Relaxed structures from a DFT study of Mn at the Σ9 (221)[1-10] symmetric tilt grain boundary in fcc Ir

They can include metastable forms and reference structures, such as a clean host or a free molecule. Learned potentials proposed many of the starting structures, and made any amorphous part.

A periodic cell (Ir151Mn, net moment 2.7 μB), relaxed in r2SCAN with the first 24 atoms held:
152
Lattice="5.4376 8.1564 0 -5.4376 8.1564 0 0 0 24.9579" pbc="T T T"
Ir -3.399 6.175 0.545
Ir -0.68 6.175 0.545
Ir 2.039 6.175 0.545
Ir -0.68 14.331 0.545
Ir -4.758 8.354 1.165
Ir -2.039 8.355 1.165
Ir 0.68 8.355 1.165
Ir 3.399 8.355 1.165
Ir -0.68 2.534 1.722
Ir -3.399 10.689 1.722
Ir -0.68 10.69 1.722
Ir 2.039 10.69 1.722
Ir -2.039 6.612 23.236
Ir 0.68 6.612 23.236
Ir 3.399 6.612 23.236
Ir 0.68 14.768 23.236
Ir -0.68 4.277 23.792
Ir 2.039 4.277 23.792
Ir -0.68 12.433 23.792
Ir 2.039 12.433 23.792
Ir 0.68 2.096 24.413
Ir -2.039 10.253 24.413
Ir 0.68 10.253 24.413
Ir 3.399 10.253 24.413
Ir -2.039 4.756 2.403
Ir 0.68 4.757 2.403
Ir -2.04 12.913 2.404
Ir 0.679 12.913 2.404
Ir -3.398 7.021 3.057
Ir -0.68 7.022 3.056
Ir 2.039 7.022 3.057
Ir -0.68 15.178 3.057
Ir 0.679 1.141 3.677
Ir -2.038 9.299 3.679
Ir 0.679 9.299 3.679
Ir 3.399 9.298 3.677
Ir -0.68 3.397 4.306
Ir 2.038 3.396 4.306
Ir -0.68 11.557 4.316
Ir 2.039 11.553 4.307
Ir -2.041 5.665 4.976
Ir 0.679 5.665 4.976
Ir 3.397 5.666 4.977
Ir 0.679 13.822 4.978
Ir -0.68 7.95 5.604
Ir 2.039 7.95 5.601
Ir 4.758 7.948 5.606
Ir -3.398 7.95 5.601
Ir 0.679 2.04 6.238
Ir -2.042 10.194 6.246
Ir 0.683 10.194 6.245
Ir 3.399 10.197 6.238
Ir -0.68 4.284 6.877
Ir 2.038 4.285 6.88
Ir -0.68 12.441 6.879
Ir 2.038 12.441 6.88
Ir -2.039 6.569 7.505
Ir 0.681 6.569 7.505
Ir 3.4 6.572 7.51
Ir 0.68 14.728 7.51
Ir -3.393 8.845 8.166
Ir -0.679 8.843 8.176
Ir 2.034 8.844 8.166
Ir 4.758 8.836 8.177
Ir 0.678 2.932 8.806
Ir -2.038 11.096 8.816
Ir 0.678 11.096 8.814
Ir 3.4 11.088 8.806
Ir -3.411 5.213 9.433
Ir -0.681 5.212 9.422
Ir 2.051 5.213 9.432
Ir -0.68 13.367 9.439
Ir -4.747 7.473 10.076
Ir -2.041 7.479 10.07
Ir 0.682 7.48 10.07
Ir 3.388 7.473 10.075
Ir -0.68 1.519 10.776
Ir -3.402 9.699 10.761
Ir -0.68 9.707 10.76
Ir 2.042 9.699 10.761
Ir -2.038 3.878 11.314
Ir 0.678 3.879 11.315
Ir -2.043 12.059 11.329
Ir 0.683 12.056 11.326
Ir -3.389 6.059 11.925
Ir -0.68 6.062 11.93
Ir 2.026 6.06 11.924
Mn -0.68 14.284 11.94
Ir 0.684 1.988 13.029
Ir -2.037 10.136 13.022
Ir 0.679 10.136 13.022
Ir 3.396 10.143 13.029
Ir -3.406 7.956 13.638
Ir -0.68 7.958 13.642
Ir 2.046 7.956 13.637
Ir 4.758 7.964 13.641
Ir -2.043 5.618 14.194
Ir 0.679 5.619 14.195
Ir 3.396 5.616 14.172
Ir 0.678 13.774 14.175
Ir -0.681 3.4 14.885
Ir 2.039 3.399 14.88
Ir -0.681 11.558 14.875
Ir 2.036 11.556 14.88
Ir 0.682 1.135 15.541
Ir -2.04 9.287 15.53
Ir 0.679 9.287 15.53
Ir 3.396 9.291 15.541
Ir -0.68 15.161 16.13
Ir -3.4 7.013 16.151
Ir -0.68 7.013 16.153
Ir 2.04 7.013 16.151
Ir -2.041 4.759 16.783
Ir 0.681 4.759 16.782
Ir -2.037 12.915 16.783
Ir 0.677 12.915 16.783
Ir -0.68 10.647 17.449
Ir -0.68 2.49 17.454
Ir -3.399 10.646 17.45
Ir 2.039 10.646 17.45
Ir -4.76 8.359 18.078
Ir -2.041 8.36 18.076
Ir 0.68 8.36 18.076
Ir 3.4 8.358 18.078
Ir -3.4 6.116 18.716
Ir -0.68 6.116 18.716
Ir 2.04 6.116 18.716
Ir -0.68 14.274 18.716
Ir -2.039 3.871 19.355
Ir 0.679 3.871 19.355
Ir -2.039 12.027 19.352
Ir 0.68 12.027 19.352
Ir -0.68 1.584 19.981
Ir -3.399 9.741 19.979
Ir -0.68 9.739 19.977
Ir 2.039 9.741 19.979
Ir -4.758 7.474 20.651
Ir -2.04 7.474 20.652
Ir 0.679 7.474 20.651
Ir 3.398 7.474 20.652
Ir -3.4 5.218 21.278
Ir -0.68 5.218 21.278
Ir 2.039 5.218 21.278
Ir -0.68 13.375 21.279
Ir 0.68 2.943 21.901
Ir -2.039 11.1 21.898
Ir 0.68 11.1 21.898
Ir 3.399 11.1 21.9
Ir -3.398 8.835 22.553
Ir -0.679 8.836 22.552
Ir 2.04 8.836 22.553
Ir 4.759 8.835 22.554

A slab (Ir151Mn, net moment 3.4 μB), relaxed in r2SCAN with the first 24 atoms held:
152
Lattice="5.4376 8.1564 0 -5.4376 8.1564 0 0 0 36.75" pbc="T T F"
Ir -2.041 6.624 16.655
Ir 0.678 6.623 16.655
Ir 3.397 6.624 16.655
Ir 0.678 14.78 16.655
Ir -0.682 4.281 17.218
Ir 2.037 4.28 17.218
Ir -0.681 12.437 17.218
Ir 2.037 12.437 17.218
Ir 0.678 2.099 17.826
Ir -2.041 10.255 17.826
Ir 0.678 10.255 17.826
Ir 3.397 10.255 17.826
Ir -3.401 6.177 18.92
Ir -0.682 6.177 18.92
Ir 2.037 6.177 18.92
Ir -0.681 14.333 18.92
Ir -4.76 8.358 19.527
Ir -2.041 8.359 19.527
Ir 0.678 8.359 19.527
Ir 3.397 8.359 19.527
Ir -0.682 2.546 20.09
Ir -3.401 10.701 20.09
Ir -0.681 10.702 20.09
Ir 2.037 10.702 20.09
Ir 0.679 1.944 6.501
Ir -2.04 10.1 6.501
Ir 0.679 10.1 6.501
Ir 3.398 10.1 6.501
Ir -3.401 7.925 7.083
Ir -0.682 7.925 7.083
Ir 2.037 7.925 7.083
Ir 4.756 7.925 7.083
Ir -2.043 5.708 7.698
Ir 0.676 5.708 7.698
Ir 3.395 5.708 7.698
Ir 0.676 13.864 7.698
Ir -0.682 3.438 8.207
Ir 2.037 3.438 8.208
Ir -0.682 11.594 8.207
Ir 2.037 11.594 8.208
Ir 0.68 1.145 8.962
Ir -2.039 9.301 8.962
Ir 0.68 9.301 8.962
Ir 3.398 9.301 8.962
Ir -3.399 7.007 9.602
Ir -0.68 7.007 9.602
Ir 2.038 7.007 9.602
Ir -0.68 15.163 9.602
Ir -2.038 4.742 10.197
Ir 0.681 4.742 10.197
Ir -2.038 12.899 10.197
Ir 0.681 12.899 10.197
Ir -0.681 2.49 10.86
Ir -3.4 10.647 10.86
Ir -0.681 10.647 10.86
Ir 2.038 10.647 10.86
Ir -4.761 8.377 11.475
Ir -2.042 8.377 11.476
Ir 0.676 8.377 11.476
Ir 3.395 8.377 11.475
Ir -3.4 6.124 12.144
Ir -0.681 6.124 12.144
Ir 2.038 6.124 12.144
Ir -0.681 14.28 12.144
Ir -2.04 3.883 12.763
Ir 0.679 3.883 12.763
Ir -2.039 12.04 12.763
Ir 0.679 12.04 12.763
Ir -0.681 1.596 13.4
Ir -3.4 9.753 13.4
Ir -0.681 9.753 13.4
Ir 2.038 9.753 13.4
Ir -4.76 7.478 14.069
Ir -2.041 7.478 14.069
Ir 0.678 7.478 14.069
Ir 3.396 7.478 14.069
Ir -3.401 5.225 14.695
Ir -0.682 5.225 14.695
Ir 2.036 5.224 14.695
Ir -0.682 13.382 14.695
Ir 0.678 2.956 15.318
Ir -2.04 11.112 15.318
Ir 0.678 11.112 15.318
Ir 3.397 11.112 15.318
Ir -3.401 8.846 15.96
Ir -0.682 8.847 15.96
Ir 2.038 8.846 15.96
Ir 4.756 8.846 15.96
Ir -2.042 4.768 20.783
Ir 0.678 4.768 20.784
Ir -2.042 12.926 20.783
Ir 0.678 12.925 20.783
Ir -3.4 7.033 21.425
Ir -0.681 7.032 21.427
Ir 2.038 7.034 21.425
Ir -0.681 15.189 21.43
Ir 0.676 1.148 22.047
Ir 3.398 9.304 22.047
Ir -2.044 9.299 22.052
Ir 0.681 9.299 22.051
Ir -0.682 3.399 22.675
Ir 2.036 3.4 22.676
Ir -0.682 11.555 22.673
Ir 2.038 11.557 22.676
Ir -2.042 5.675 23.344
Ir 0.68 5.675 23.344
Ir 3.399 5.678 23.346
Ir 0.676 13.834 23.346
Ir -3.394 7.964 23.975
Ir -0.679 7.964 23.98
Ir 2.035 7.964 23.975
Ir 4.758 7.96 23.982
Ir 0.68 2.045 24.602
Ir -2.04 10.203 24.603
Ir 0.678 10.202 24.602
Ir 3.395 10.202 24.602
Ir -0.682 4.298 25.27
Ir 2.048 4.302 25.272
Ir -0.682 12.454 25.258
Ir 2.026 12.458 25.272
Ir -2.039 6.564 25.883
Ir 0.679 6.565 25.885
Ir 3.395 6.573 25.888
Ir 0.682 14.731 25.888
Ir -3.403 8.809 26.542
Ir -0.679 8.822 26.542
Ir 2.045 8.809 26.541
Ir 4.759 8.809 26.547
Ir 0.684 2.924 27.142
Ir -2.031 11.095 27.144
Ir 0.672 11.093 27.144
Ir 3.394 11.081 27.141
Ir -3.41 5.221 27.784
Ir -0.68 5.225 27.778
Ir 2.051 5.221 27.785
Mn -0.68 13.373 27.771
Ir -4.76 7.507 28.54
Ir -2.039 7.523 28.526
Ir 0.676 7.524 28.527
Ir 3.397 7.509 28.544
Ir -0.683 1.631 29.04
Ir -3.397 9.79 29.039
Ir -0.682 9.799 29.041
Ir 2.033 9.789 29.039
Ir -2.03 12.016 29.643
Ir 0.666 12.017 29.642
Ir -2.032 3.847 29.657
Ir 0.667 3.847 29.658
Ir -3.403 6.017 30.232
Ir -0.68 6.024 30.237
Ir 2.041 6.018 30.231
Ir -0.681 14.184 30.207

A slab (Ir151Mn, net moment 2.9 μB), relaxed in r2SCAN with the first 24 atoms held:
152
Lattice="5.4376 8.1564 0 -5.4376 8.1564 0 0 0 36.75" pbc="T T F"
Ir -2.041 6.624 16.655
Ir 0.678 6.623 16.655
Ir 3.397 6.624 16.655
Ir 0.678 14.78 16.655
Ir -0.682 4.281 17.218
Ir 2.037 4.28 17.218
Ir -0.681 12.437 17.218
Ir 2.037 12.437 17.218
Ir 0.678 2.099 17.826
Ir -2.041 10.255 17.826
Ir 0.678 10.255 17.826
Ir 3.397 10.255 17.826
Ir -3.401 6.177 18.92
Ir -0.682 6.177 18.92
Ir 2.037 6.177 18.92
Ir -0.681 14.333 18.92
Ir -4.76 8.358 19.527
Ir -2.041 8.359 19.527
Ir 0.678 8.359 19.527
Ir 3.397 8.359 19.527
Ir -0.682 2.546 20.09
Ir -3.401 10.701 20.09
Ir -0.681 10.702 20.09
Ir 2.037 10.702 20.09
Ir 0.678 1.944 6.501
Ir -2.041 10.1 6.501
Ir 0.678 10.1 6.501
Ir 3.397 10.1 6.5
Ir -3.401 7.925 7.083
Ir -0.683 7.925 7.083
Ir 2.036 7.925 7.083
Ir 4.755 7.925 7.083
Ir -2.043 5.708 7.698
Ir 0.676 5.708 7.698
Ir 3.394 5.708 7.698
Ir 0.676 13.865 7.698
Ir -0.682 3.438 8.207
Ir 2.037 3.438 8.207
Ir -0.682 11.595 8.207
Ir 2.037 11.595 8.207
Ir 0.679 1.145 8.961
Ir -2.04 9.302 8.962
Ir 0.679 9.302 8.961
Ir 3.398 9.302 8.962
Ir -3.4 7.007 9.602
Ir -0.681 7.007 9.602
Ir 2.038 7.007 9.602
Ir -0.681 15.164 9.602
Ir -2.039 4.742 10.197
Ir 0.68 4.742 10.197
Ir -2.039 12.899 10.196
Ir 0.68 12.899 10.197
Ir -0.681 2.491 10.86
Ir -3.4 10.647 10.86
Ir -0.681 10.647 10.859
Ir 2.038 10.647 10.86
Ir -4.761 8.377 11.475
Ir -2.043 8.377 11.475
Ir 0.676 8.377 11.475
Ir 3.395 8.377 11.475
Ir -3.401 6.124 12.144
Ir -0.682 6.124 12.144
Ir 2.037 6.124 12.144
Ir -0.682 14.281 12.144
Ir -2.04 3.883 12.763
Ir 0.679 3.883 12.762
Ir -2.04 12.04 12.762
Ir 0.679 12.04 12.762
Ir -0.682 1.597 13.4
Ir -3.4 9.753 13.4
Ir -0.682 9.753 13.4
Ir 2.037 9.753 13.4
Ir -4.76 7.478 14.069
Ir -2.042 7.478 14.069
Ir 0.677 7.478 14.069
Ir 3.396 7.478 14.069
Ir -3.402 5.225 14.695
Ir -0.683 5.225 14.695
Ir 2.036 5.225 14.695
Ir -0.682 13.381 14.695
Ir 0.678 2.956 15.317
Ir -2.04 11.113 15.317
Ir 0.678 11.112 15.317
Ir 3.397 11.112 15.318
Ir -3.401 8.847 15.96
Ir -0.682 8.847 15.96
Ir 2.037 8.847 15.96
Ir 4.756 8.847 15.96
Ir -2.041 4.767 20.783
Ir 0.678 4.766 20.779
Ir -2.041 12.925 20.785
Ir 0.677 12.922 20.779
Ir -3.406 7.028 21.43
Ir -0.675 7.028 21.43
Ir 2.038 7.036 21.424
Ir -0.68 15.192 21.425
Ir -2.042 9.301 22.042
Ir 0.677 1.147 22.051
Ir 0.677 9.304 22.051
Ir 3.396 9.303 22.05
Ir -0.68 3.399 22.676
Ir 2.04 3.4 22.677
Ir -0.684 11.557 22.677
Ir 2.036 11.556 22.676
Ir -2.04 5.677 23.343
Ir 0.677 5.675 23.338
Ir 3.398 5.672 23.341
Ir 0.68 13.832 23.338
Ir -3.396 7.964 23.983
Ir -0.682 7.963 23.982
Ir 2.037 7.961 23.982
Ir 4.759 7.961 23.983
Ir 0.689 2.048 24.605
Ir -2.04 10.206 24.607
Ir 0.668 10.205 24.605
Ir 3.398 10.202 24.602
Ir -0.681 4.294 25.267
Ir 2.034 4.303 25.268
Ir -0.678 12.459 25.268
Ir 2.037 12.45 25.267
Ir -2.04 6.569 25.88
Ir 0.682 6.561 25.878
Ir 3.398 6.557 25.885
Ir 0.675 14.717 25.879
Ir -3.392 8.824 26.546
Ir -0.684 8.823 26.546
Ir 2.038 8.819 26.547
Ir 4.762 8.819 26.547
Ir 0.691 2.929 27.143
Ir 0.668 11.085 27.144
Ir 3.398 11.086 27.139
Mn -2.04 11.089 27.152
Ir -3.397 5.232 27.774
Ir -0.681 5.232 27.774
Ir 2.042 5.209 27.778
Ir -0.683 13.364 27.777
Ir -4.756 7.525 28.531
Ir -2.04 7.534 28.528
Ir 0.675 7.525 28.533
Ir 3.397 7.519 28.531
Ir -0.682 1.636 29.043
Ir -3.393 9.793 29.035
Ir -0.691 9.793 29.035
Ir 2.035 9.792 29.042
Ir 0.687 3.85 29.65
Ir -2.041 12.003 29.63
Ir 0.67 12.006 29.649
Ir -2.041 3.851 29.651
Ir -3.399 6.024 30.236
Ir -0.681 6.025 30.235
Ir 2.031 6.035 30.233
Ir -0.673 14.191 30.232

A slab (Ir151Mn, net moment 3.4 μB), relaxed in r2SCAN with the first 24 atoms held:
152
Lattice="5.4376 8.1564 0 -5.4376 8.1564 0 0 0 36.75" pbc="T T F"
Ir -2.041 6.624 16.655
Ir 0.678 6.623 16.655
Ir 3.397 6.624 16.655
Ir 0.678 14.78 16.655
Ir -0.682 4.281 17.218
Ir 2.037 4.28 17.218
Ir -0.681 12.437 17.218
Ir 2.037 12.437 17.218
Ir 0.678 2.099 17.826
Ir -2.041 10.255 17.826
Ir 0.678 10.255 17.826
Ir 3.397 10.255 17.826
Ir -3.401 6.177 18.92
Ir -0.682 6.177 18.92
Ir 2.037 6.177 18.92
Ir -0.681 14.333 18.92
Ir -4.76 8.358 19.527
Ir -2.041 8.359 19.527
Ir 0.678 8.359 19.527
Ir 3.397 8.359 19.527
Ir -0.682 2.546 20.09
Ir -3.401 10.701 20.09
Ir -0.681 10.702 20.09
Ir 2.037 10.702 20.09
Ir 0.677 1.945 6.501
Ir -2.041 10.101 6.501
Ir 0.677 10.101 6.501
Ir 3.396 10.101 6.501
Ir -3.402 7.926 7.083
Ir -0.683 7.926 7.083
Ir 2.036 7.926 7.083
Ir 4.754 7.926 7.083
Ir -2.044 5.709 7.699
Ir 0.675 5.709 7.698
Ir 3.394 5.709 7.698
Ir 0.675 13.865 7.699
Ir -0.683 3.439 8.208
Ir 2.036 3.439 8.208
Ir -0.683 11.595 8.208
Ir 2.036 11.595 8.208
Ir 0.678 1.146 8.962
Ir -2.04 9.302 8.962
Ir 0.678 9.302 8.962
Ir 3.397 9.302 8.962
Ir -3.4 7.008 9.603
Ir -0.681 7.008 9.603
Ir 2.037 7.008 9.603
Ir -0.682 15.164 9.603
Ir -2.039 4.743 10.197
Ir 0.68 4.743 10.197
Ir -2.039 12.899 10.197
Ir 0.68 12.899 10.197
Ir -0.682 2.491 10.86
Ir -3.401 10.647 10.86
Ir -0.682 10.648 10.86
Ir 2.037 10.647 10.86
Ir -4.762 8.377 11.476
Ir -2.043 8.377 11.476
Ir 0.676 8.377 11.476
Ir 3.394 8.377 11.476
Ir -3.401 6.124 12.145
Ir -0.682 6.124 12.144
Ir 2.037 6.125 12.145
Ir -0.682 14.281 12.144
Ir -2.04 3.884 12.763
Ir 0.679 3.884 12.763
Ir -2.04 12.04 12.763
Ir 0.678 12.04 12.763
Ir -0.682 1.597 13.4
Ir -3.401 9.753 13.4
Ir -0.682 9.753 13.401
Ir 2.037 9.753 13.4
Ir -4.761 7.478 14.07
Ir -2.042 7.478 14.07
Ir 0.677 7.478 14.07
Ir 3.396 7.478 14.07
Ir -3.402 5.225 14.695
Ir -0.683 5.225 14.695
Ir 2.036 5.225 14.696
Ir -0.683 13.382 14.695
Ir 0.678 2.956 15.318
Ir -2.041 11.113 15.318
Ir 0.678 11.113 15.318
Ir 3.397 11.113 15.318
Ir -3.401 8.847 15.96
Ir -0.682 8.847 15.961
Ir 2.037 8.847 15.961
Ir 4.756 8.847 15.96
Ir -2.041 4.768 20.782
Ir 0.679 4.768 20.783
Ir -2.041 12.926 20.783
Ir 0.679 12.926 20.784
Ir -3.399 7.034 21.427
Ir -0.681 7.034 21.427
Ir 2.038 7.035 21.427
Ir -0.68 15.191 21.427
Ir 0.676 1.147 22.047
Ir -2.04 9.306 22.048
Ir 0.677 9.306 22.049
Ir 3.398 9.303 22.048
Ir -0.681 3.401 22.672
Ir 2.037 3.4 22.673
Ir -0.681 11.562 22.69
Ir 2.039 11.556 22.673
Ir -2.04 5.674 23.343
Ir 0.679 5.674 23.342
Ir 3.397 5.679 23.343
Ir 0.68 13.835 23.343
Ir -3.398 7.96 23.974
Ir -0.68 7.961 23.976
Ir 2.038 7.96 23.974
Ir 4.758 7.958 23.987
Ir 0.678 2.047 24.595
Ir -2.045 10.198 24.607
Ir 0.683 10.198 24.606
Ir 3.398 10.204 24.595
Ir -0.681 12.451 25.245
Ir -0.682 4.297 25.266
Ir 2.039 4.3 25.268
Ir 2.035 12.457 25.269
Ir -2.038 6.57 25.883
Ir 0.68 6.57 25.883
Ir 3.401 6.57 25.888
Ir 0.679 14.726 25.888
Ir -3.389 8.824 26.532
Ir -0.678 8.832 26.549
Ir 2.034 8.824 26.532
Ir 4.76 8.818 26.544
Ir 0.681 2.924 27.139
Ir -2.033 11.096 27.146
Ir 0.675 11.096 27.146
Ir 3.398 11.08 27.139
Ir -3.411 5.229 27.788
Ir -0.679 5.22 27.774
Ir 2.054 5.229 27.788
Ir -0.679 13.393 27.817
Ir -4.751 7.509 28.527
Ir -2.041 7.529 28.521
Ir 0.681 7.529 28.519
Ir 3.392 7.51 28.528
Ir -0.682 1.61 29.038
Ir -3.404 9.785 29.046
Ir -0.681 9.806 29.049
Ir 2.04 9.783 29.047
Ir -2.045 3.831 29.657
Ir 0.685 3.831 29.657
Ir -2.059 12.018 29.654
Ir 0.699 12.016 29.655
Ir -3.338 6.021 30.231
Ir -0.68 6.021 30.232
Ir 1.979 6.021 30.232
Mn -0.68 14.241 30.384

A slab (Ir152Mn, net moment 3.6 μB), relaxed in r2SCAN with the first 24 atoms held:
153
Lattice="5.4376 8.1564 0 -5.4376 8.1564 0 0 0 36.75" pbc="T T F"
Ir -2.041 6.624 16.655
Ir 0.678 6.623 16.655
Ir 3.397 6.624 16.655
Ir 0.678 14.78 16.655
Ir -0.682 4.281 17.218
Ir 2.037 4.28 17.218
Ir -0.681 12.437 17.218
Ir 2.037 12.437 17.218
Ir 0.678 2.099 17.826
Ir -2.041 10.255 17.826
Ir 0.678 10.255 17.826
Ir 3.397 10.255 17.826
Ir -3.401 6.177 18.92
Ir -0.682 6.177 18.92
Ir 2.037 6.177 18.92
Ir -0.681 14.333 18.92
Ir -4.76 8.358 19.527
Ir -2.041 8.359 19.527
Ir 0.678 8.359 19.527
Ir 3.397 8.359 19.527
Ir -0.682 2.546 20.09
Ir -3.401 10.701 20.09
Ir -0.681 10.702 20.09
Ir 2.037 10.702 20.09
Mn 2.039 4.236 5.866
Ir 0.678 1.973 6.479
Ir -2.039 10.129 6.479
Ir 0.676 10.105 6.5
Ir 3.403 10.105 6.5
Ir -3.399 7.949 7.074
Ir -0.68 7.921 7.082
Ir 2.039 7.936 7.064
Ir 4.757 7.92 7.082
Ir 0.675 5.696 7.647
Ir 3.401 5.697 7.646
Ir -2.039 5.711 7.699
Ir 0.677 13.868 7.699
Ir -0.695 3.434 8.212
Ir -0.665 11.591 8.21
Ir 2.038 11.596 8.21
Ir 2.038 3.411 8.286
Ir 0.676 1.134 8.963
Ir -2.033 9.29 8.963
Ir 0.684 9.287 8.958
Ir 3.397 9.287 8.959
Ir -3.398 7.011 9.594
Ir -0.681 7.01 9.608
Ir 2.039 6.995 9.587
Ir -0.677 15.167 9.608
Ir -2.036 4.749 10.198
Ir 0.679 4.749 10.197
Ir -2.035 12.905 10.197
Ir 0.681 12.905 10.199
Ir -0.682 2.491 10.852
Ir -3.399 10.645 10.868
Ir -0.678 10.648 10.852
Ir 2.039 10.646 10.858
Ir -4.758 8.38 11.489
Ir -2.044 8.38 11.489
Ir 0.678 8.376 11.475
Ir 3.396 8.376 11.474
Ir -3.399 6.125 12.147
Ir -0.682 6.125 12.144
Ir 2.038 6.123 12.14
Ir -0.679 14.281 12.144
Ir -2.04 3.883 12.763
Ir 0.678 3.882 12.765
Ir -2.037 12.038 12.764
Ir 0.681 12.04 12.763
Ir -0.684 1.598 13.399
Ir -3.4 9.749 13.399
Ir -0.677 9.754 13.399
Ir 2.038 9.753 13.4
Ir -4.76 7.482 14.069
Ir -2.041 7.482 14.069
Ir 0.679 7.478 14.068
Ir 3.396 7.478 14.068
Ir -3.4 5.227 14.696
Ir -0.682 5.226 14.695
Ir 2.037 5.225 14.693
Ir -0.682 13.382 14.695
Ir 0.679 2.955 15.314
Ir -2.041 11.112 15.315
Ir 0.678 11.113 15.318
Ir 3.398 11.113 15.318
Ir -3.4 8.846 15.963
Ir -0.68 8.846 15.961
Ir 2.037 8.847 15.96
Ir 4.755 8.846 15.961
Ir -2.041 4.768 20.785
Ir 0.678 4.769 20.785
Ir -2.041 12.925 20.785
Ir 0.678 12.925 20.785
Ir -3.4 7.034 21.428
Ir -0.681 7.034 21.428
Ir 2.038 7.034 21.428
Ir -0.681 15.191 21.428
Ir 0.677 1.147 22.05
Ir -2.041 9.303 22.05
Ir 3.396 9.303 22.05
Ir 0.677 9.303 22.05
Ir -0.682 3.4 22.676
Ir 2.037 3.4 22.675
Ir -0.682 11.556 22.675
Ir 2.037 11.556 22.676
Ir -2.04 5.675 23.345
Ir 0.679 5.675 23.345
Ir 3.398 5.675 23.345
Ir 0.679 13.831 23.345
Ir -3.398 7.961 23.983
Ir -0.68 7.962 23.983
Ir 2.039 7.962 23.982
Ir 4.758 7.962 23.982
Ir 0.679 2.046 24.601
Ir -2.04 10.202 24.601
Ir 0.678 10.202 24.601
Ir 3.397 10.202 24.601
Ir -0.682 4.299 25.269
Ir 2.037 4.298 25.269
Ir -0.682 12.455 25.269
Ir 2.037 12.455 25.269
Ir -2.04 6.569 25.885
Ir 0.679 6.569 25.885
Ir 3.398 6.569 25.885
Ir 0.679 14.725 25.885
Ir -3.397 8.82 26.548
Ir -0.678 8.82 26.548
Ir 2.041 8.82 26.548
Ir 4.76 8.82 26.548
Ir 0.68 2.929 27.143
Ir -2.039 11.085 27.143
Ir 0.68 11.085 27.143
Ir 3.399 11.085 27.143
Ir -3.398 5.223 27.783
Ir -0.679 5.223 27.783
Ir 2.04 5.223 27.783
Ir -0.679 13.38 27.783
Ir -4.759 7.516 28.537
Ir -2.04 7.516 28.537
Ir 0.678 7.516 28.537
Ir 3.397 7.516 28.537
Ir -0.683 1.63 29.047
Ir -3.401 9.786 29.047
Ir -0.683 9.786 29.047
Ir 2.036 9.786 29.047
Ir -2.041 3.847 29.662
Ir 0.678 3.847 29.662
Ir -2.041 12.003 29.662
Ir 0.678 12.003 29.662
Ir -3.399 6.022 30.244
Ir -0.68 6.022 30.244
Ir 2.039 6.022 30.244
Ir -0.68 14.178 30.244
